Relaxed structures: Pnma Co2Si(101) on Fd-3m LaMg2(110)

5 cells of Co2Si(101) on 3 of LaMg2(110), with [10-1] along [001]; the film is strained by +3.4% and +1.6% in the plane and −1.9% along its normal. The learned potential PET-MAD placed the film on the substrate, for up to three pairs of terminations. DFT then relaxed up to 6 Å on each side of the interface, with the rest of the substrate held and the rest of the film rigid, and the same atoms of each slab alone.

The interface (Co120La24Mg48Si60), relaxed in r2SCAN+rVV10:
252
Lattice="0 8.7588 0 -18.5803 0 0 0 0 38.4" pbc="T T F"
Mg -12.389 3.549 7.627
Mg -6.196 3.549 7.627
Mg -0.003 3.549 7.627
Mg -17.044 1.199 9.066
Mg -13.937 1.201 9.068
Mg -10.851 1.199 9.066
Mg -7.743 1.201 9.068
Mg -4.658 1.199 9.066
Mg -1.55 1.201 9.068
La -15.489 4.404 9.088
La -9.296 4.404 9.088
La -3.102 4.404 9.088
La -18.577 6.64 9.177
La -12.383 6.64 9.177
La -6.19 6.64 9.177
Mg -15.483 7.663 10.463
Mg -9.289 7.663 10.463
Mg -3.096 7.663 10.463
Mg -12.388 3.361 10.597
Mg -6.195 3.361 10.597
Mg -0.001 3.361 10.597
La -12.39 8.706 11.998
La -6.197 8.706 11.998
La -0.003 8.706 11.998
La -15.488 2.219 12.088
La -9.295 2.219 12.088
La -3.101 2.219 12.088
Mg -17.022 5.491 12.11
Mg -13.942 5.498 12.11
Mg -10.829 5.491 12.11
Mg -7.748 5.498 12.11
Mg -4.635 5.491 12.11
Mg -1.555 5.498 12.11
Mg -12.387 3.285 13.614
Mg -6.193 3.285 13.614
Mg 0 3.285 13.614
Mg -15.484 7.664 13.614
Mg -9.29 7.664 13.614
Mg -3.097 7.664 13.614
Mg -14.03 1.192 14.93
Mg -10.747 1.19 14.932
La -12.388 6.504 15.1
Mg -17.056 1.137 15.227
Mg -7.721 1.137 15.227
La -15.53 4.417 15.159
La -9.243 4.418 15.159
La -3.095 4.451 15.188
Mg -4.686 1.153 15.319
Mg -1.511 1.152 15.318
La -6.205 6.449 15.279
La -18.573 6.452 15.278
Mg -12.387 3.365 16.443
Mg -15.451 7.614 16.522
Mg -9.328 7.614 16.522
Mg -3.099 7.557 16.552
Mg -18.38 3.292 17.232
Mg -6.396 3.29 17.235
La -12.391 8.629 17.29
Mg -13.779 5.516 18.216
Mg -10.999 5.512 18.215
La -14.992 2.507 18.323
La -9.783 2.505 18.323
La -3.098 2.687 18.323
La -18.151 8.6 18.442
La -6.63 8.598 18.442
Mg -16.723 5.586 18.613
Mg -8.056 5.585 18.612
Mg -4.862 5.733 18.699
Mg -1.338 5.734 18.699
Mg -14.57 7.942 19.323
Mg -10.213 7.94 19.323
Mg -3.101 8.07 19.303
Si -12.392 1.181 20.069
Si -4.923 1.213 20.302
Si -1.279 1.211 20.304
Si -16.249 1.011 20.417
Si -8.533 1.008 20.418
Co -17.99 2.871 20.356
Co -6.793 2.871 20.355
Co -14.256 2.989 20.486
Co -10.53 2.99 20.485
Co -3.101 2.899 20.586
Co -14.352 5.631 20.729
Co -10.431 5.631 20.729
Co -12.392 7.594 20.65
Si -12.392 4.436 20.808
Co -3.101 5.601 20.755
Co -18.037 5.702 20.805
Co -6.746 5.702 20.805
Co -16.356 7.523 20.829
Co -8.426 7.522 20.828
Co -5.014 7.625 20.81
Co -1.188 7.625 20.81
Si -16.191 4.308 20.952
Si -8.593 4.308 20.951
Si -4.973 4.284 20.987
Si -1.23 4.284 20.987
Co -14.233 0.657 21.356
Co -10.55 0.658 21.354
Co -18.07 0.604 21.513
Co -6.711 0.603 21.513
Co -3.102 0.628 21.504
Co -12.392 2.381 22.085
Co -4.962 2.349 22.234
Co -1.241 2.349 22.234
Co -16.114 2.357 22.183
Co -8.669 2.357 22.182
Si -14.266 7.298 22.267
Si -10.517 7.298 22.266
Si -3.101 7.261 22.304
Co -12.392 5.949 22.548
Si -18.012 7.279 22.459
Si -6.771 7.279 22.459
Co -17.973 4.058 22.609
Co -14.256 4.097 22.629
Co -10.527 4.097 22.628
Co -6.811 4.058 22.608
Co -16.119 5.921 22.641
Co -8.665 5.92 22.64
Co -4.933 5.919 22.641
Co -1.27 5.92 22.641
Co -3.102 4.097 22.678
Co -12.391 8.634 22.903
Co -16.093 8.644 22.956
Co -8.69 8.644 22.956
Co -4.919 8.618 23.024
Co -1.283 8.619 23.023
Si -14.229 1.741 23.309
Si -10.554 1.74 23.308
Si -17.956 1.777 23.392
Si -6.827 1.777 23.391
Si -3.101 1.77 23.401
Si -16.106 4.057 24.001
Si -12.392 4.082 23.97
Si -8.678 4.057 24.001
Si -4.967 4.059 24.015
Si -1.237 4.06 24.015
Co -17.968 5.844 24.322
Co -6.816 5.844 24.322
Co -14.23 5.886 24.288
Co -10.553 5.886 24.288
Co -3.102 5.872 24.329
Co -12.392 1.706 24.629
Co -17.955 8.566 24.644
Co -14.245 8.579 24.644
Co -10.537 8.579 24.644
Co -6.828 8.566 24.644
Co -16.079 1.696 24.657
Co -8.704 1.696 24.656
Co -4.962 1.689 24.683
Co -1.241 1.689 24.683
Co -3.101 8.575 24.689
Si -16.099 7.191 24.826
Si -12.392 7.211 24.806
Si -8.684 7.191 24.826
Si -4.962 7.184 24.847
Si -1.241 7.184 24.847
Co -14.239 3.429 25.149
Co -10.545 3.429 25.149
Co -17.958 3.416 25.159
Co -6.825 3.416 25.159
Co -3.102 3.424 25.171
Co -16.108 5.162 26.002
Co -12.392 5.162 26.002
Co -8.676 5.162 26.002
Co -4.96 5.162 26.002
Co -1.244 5.162 26.002
Si -17.965 1.409 26.331
Si -14.249 1.409 26.331
Si -10.533 1.409 26.331
Si -6.817 1.409 26.331
Si -3.101 1.409 26.331
Co -16.107 0.043 26.504
Co -12.391 0.043 26.504
Co -8.675 0.043 26.504
Co -4.958 0.043 26.504
Co -1.242 0.043 26.504
Co -17.967 6.904 26.509
Co -14.251 6.904 26.509
Co -10.535 6.904 26.509
Co -6.819 6.904 26.509
Co -3.103 6.904 26.509
Co -16.108 2.733 26.836
Co -12.392 2.733 26.836
Co -8.676 2.733 26.836
Co -4.96 2.733 26.836
Co -1.244 2.733 26.836
Si -17.966 4.552 27.14
Si -14.25 4.552 27.14
Si -10.533 4.552 27.14
Si -6.817 4.552 27.14
Si -3.101 4.552 27.14
Si -16.108 6.896 27.825
Si -12.392 6.896 27.825
Si -8.676 6.896 27.825
Si -4.96 6.896 27.825
Si -1.244 6.896 27.825
Co -17.965 8.715 28.204
Co -14.249 8.715 28.204
Co -10.533 8.715 28.204
Co -6.817 8.715 28.204
Co -3.101 8.715 28.204
Co -17.966 2.684 28.533
Co -14.25 2.684 28.533
Co -10.534 2.684 28.533
Co -6.818 2.684 28.533
Co -3.102 2.684 28.533
Co -16.108 4.533 28.504
Co -12.392 4.533 28.504
Co -8.676 4.533 28.504
Co -4.96 4.533 28.504
Co -1.244 4.533 28.504
Si -16.107 1.296 28.755
Si -12.391 1.296 28.755
Si -8.675 1.296 28.755
Si -4.959 1.296 28.755
Si -1.243 1.296 28.755
Co -17.966 6.228 28.966
Co -14.25 6.228 28.966
Co -10.534 6.228 28.966
Co -6.818 6.228 28.966
Co -3.102 6.228 28.966
Co -16.109 7.998 29.797
Co -12.393 7.998 29.797
Co -8.677 7.998 29.797
Co -4.961 7.998 29.797
Co -1.245 7.998 29.797
Si -17.965 4.261 30.244
Si -14.249 4.261 30.244
Si -10.533 4.261 30.244
Si -6.817 4.261 30.244
Si -3.101 4.261 30.244
Co -17.965 0.981 30.289
Co -14.249 0.981 30.289
Co -10.533 0.981 30.289
Co -6.817 0.981 30.289
Co -3.101 0.981 30.289
Co -16.106 2.945 30.304
Co -12.39 2.945 30.304
Co -8.674 2.945 30.304
Co -4.958 2.945 30.304
Co -1.242 2.945 30.304
Co -16.109 5.697 30.584
Co -12.393 5.697 30.584
Co -8.677 5.697 30.584
Co -4.961 5.697 30.584
Co -1.244 5.697 30.584
Si -17.966 7.443 30.858
Si -14.25 7.443 30.858
Si -10.534 7.443 30.858
Si -6.818 7.443 30.858
Si -3.102 7.443 30.858
